Relaxed structures from a DFT study of a free-standing (100) film of 8 cation layers cut from polar orthorhombic (Pca21) ZrO2; polar axis c, bare

They can include metastable forms, forms that only their symmetry keeps from distorting, and reference structures, such as a clean host or a free molecule. Many lattices were held, and may come from another functional. Learned potentials proposed many of the starting structures, and made any amorphous part.

A film (32 O and 16 Zr atoms), relaxed in r2SCAN+rVV10:
48
Lattice="5.0622 0 0 0 5.0847 0 0 0 34.6" pbc="T T F"
O 2.503 2.541 6.99
O 0.02 0.146 7.161
Zr 1.308 3.822 7.927
Zr 3.764 1.34 8.078
O 4.871 2.872 8.801
O 2.441 0.02 9.024
O 2.434 2.574 9.595
O 4.842 0.403 9.888
Zr 3.747 3.838 10.54
Zr 1.329 1.312 10.806
O 0.298 3.023 11.443
O 2.684 0.033 11.803
O 2.699 2.581 12.183
O 0.305 0.51 12.583
Zr 1.35 3.838 13.182
Zr 3.732 1.307 13.48
O 4.753 3.08 14.07
O 2.373 0.039 14.505
O 2.367 2.583 14.797
O 4.75 0.551 15.25
Zr 3.73 3.842 15.824
Zr 1.356 1.303 16.132
O 0.341 3.099 16.704
O 2.72 0.04 17.167
O 2.72 2.583 17.434
O 0.341 0.557 17.896
Zr 1.357 3.846 18.468
Zr 3.73 1.301 18.776
O 4.751 3.094 19.35
O 2.368 0.042 19.804
O 2.374 2.582 20.095
O 4.754 0.538 20.53
Zr 3.733 3.85 21.12
Zr 1.352 1.297 21.418
O 0.307 3.054 22.017
O 2.701 0.04 22.417
O 2.686 2.577 22.797
O 0.3 0.482 23.158
Zr 1.332 3.857 23.794
Zr 3.749 1.298 24.06
O 4.844 2.948 24.712
O 2.436 0.034 25.005
O 2.443 2.565 25.575
O 4.874 0.333 25.799
Zr 3.766 3.885 26.522
Zr 1.31 1.283 26.673
O 0.024 2.693 27.439
O 2.508 0.004 27.61
